Relaxed point defects in AuGaMg2 (Fm-3m)

Each is one defect in a periodic cell, named by the atoms that it adds and removes. Nearby atoms may have rearranged, and its site needn't be the most stable one. Unless it was free, the lattice is the bulk crystal's, which may come from another functional.

One Mg vacancy (Au12Ga12Mg23), relaxed in r2SCAN:
47
Lattice="0 6.5903 -6.5903 0 -6.5903 -6.5903 -9.8854 0 9.8854" pbc="T T T"
Mg -1.64 1.608 -8.365
Mg -1.395 -1.619 -8.237
Au -3.295 -3.082 -6.59
Ga -3.295 -0.255 -6.59
Au -0.096 0.135 -6.51
Ga -0.121 3.208 -6.548
Mg -1.467 -1.782 -4.979
Mg -1.909 1.662 -5.015
Mg -1.858 -4.957 -4.905
Mg -5.196 -1.619 -4.943
Mg -1.508 5.076 -4.889
Mg -4.95 1.608 -4.816
Ga -3.397 -3.113 -3.351
Au -3.211 -0.212 -3.362
Ga -0.155 0.128 -3.376
Au -0.16 3.151 -3.387
Au -6.43 -3.439 -3.203
Ga -3.193 3.477 -3.239
Au -3.38 6.378 -3.228
Au -9.7 0.19 -3.118
Au -6.823 3.081 -3.131
Ga -6.997 0.365 -2.928
Mg -1.485 -1.667 -1.675
Mg -5.082 -1.514 -1.702
Mg -4.732 1.633 -1.685
Mg -4.681 -4.929 -1.575
Mg -8.238 -1.839 -1.648
Mg -5.123 4.808 -1.611
Mg -1.637 1.681 -1.5
Ga -9.479 0.365 -0.367
Ga -6.954 2.914 -0.376
Au -6.776 0.19 -0.177
Au -9.653 3.081 -0.165
Au -6.494 -6.455 -0.08
Ga -6.469 -3.382 -0.042
Au -3.295 -3.034 0
Ga -3.295 -0.166 0
Mg -8.263 -4.943 1.482
Mg -4.953 1.681 1.5
Mg -8.236 4.949 1.637
Mg -5.105 -1.667 1.675
Mg -8.239 -1.641 1.658
Mg -8.213 1.647 1.813
Ga -6.435 0.128 3.376
Ga -9.522 -3.676 3.671
Mg -8.238 -1.466 4.943
Mg -8.238 1.663 4.943
